Relaxed surfaces of ZnAsAlTe (R3m)

Miller indices refer to the conventional cell with roughly a = 4.2 Å, c = 20.2 Å. A slab's termination, or an adsorbate's site, needn't be the most stable one. Unless it was free, the lattice is the bulk crystal's, which may come from another functional.

A (11-20) slab (7 Al, 7 As, 7 Te and 7 Zn atoms), relaxed in r2SCAN+rVV10:
28
Lattice="7.1522 0 0 2.3841 6.8352 0 0 0 26.6479" pbc="T T F"
Te 4.793 5.757 6.763
As 7.236 2.533 7.036
Zn 0.273 0.21 7.514
Al 5.089 3.34 7.736
Zn 5.866 6.741 8.992
Al 1.102 3.096 9.18
Te 8.287 5.76 9.15
As 3.481 2.339 9.26
Te 4.718 5.737 11.188
Zn 9.471 6.806 11.245
As 7.101 2.394 11.274
Al 4.708 3.06 11.304
As 3.495 2.347 13.324
Al 1.128 3.092 13.324
Te 8.297 5.753 13.324
Zn 5.881 6.753 13.324
Al 4.708 3.06 15.344
As 7.101 2.394 15.374
Zn 9.471 6.806 15.403
Te 4.718 5.737 15.46
As 3.481 2.339 17.388
Al 1.102 3.096 17.468
Te 8.287 5.76 17.498
Zn 5.866 6.741 17.656
Al 5.089 3.34 18.912
Zn 0.273 0.21 19.134
As 7.236 2.533 19.612
Te 4.793 5.757 19.885

A (01-18) slab (7 Al, 7 As, 7 Te and 7 Zn atoms), relaxed in r2SCAN+rVV10 with the first 12 atoms held:
28
Lattice="4.1293 0 0 0 11.7329 0 0 0 26.9978" pbc="T T F"
Al 0 11.722 11.297
Te 2.065 4.445 11.375
As 2.065 10.342 11.417
Zn 0 6.026 11.534
Al 2.065 8.815 13.38
Te 0 1.539 13.459
As 0 7.435 13.501
Zn 2.065 3.119 13.618
Al 0 5.909 15.463
Te 2.065 10.365 15.542
As 2.065 4.529 15.584
Zn 0 0.213 15.701
Te 2.065 10.252 6.885
As 2.065 4.196 7.186
Zn 0 11.533 7.677
Al 0 5.309 7.84
Al 2.065 2.833 9.23
Te 0 7.461 9.292
Zn 2.065 9.145 9.263
As 0 1.494 9.366
As 0 1.698 17.594
Al 2.065 3.029 17.564
Te 0 7.461 17.662
Zn 2.065 9.126 17.912
Al 0 11.572 19.161
Zn 0 5.504 19.288
As 2.065 10.508 19.89
Te 2.065 4.176 19.99
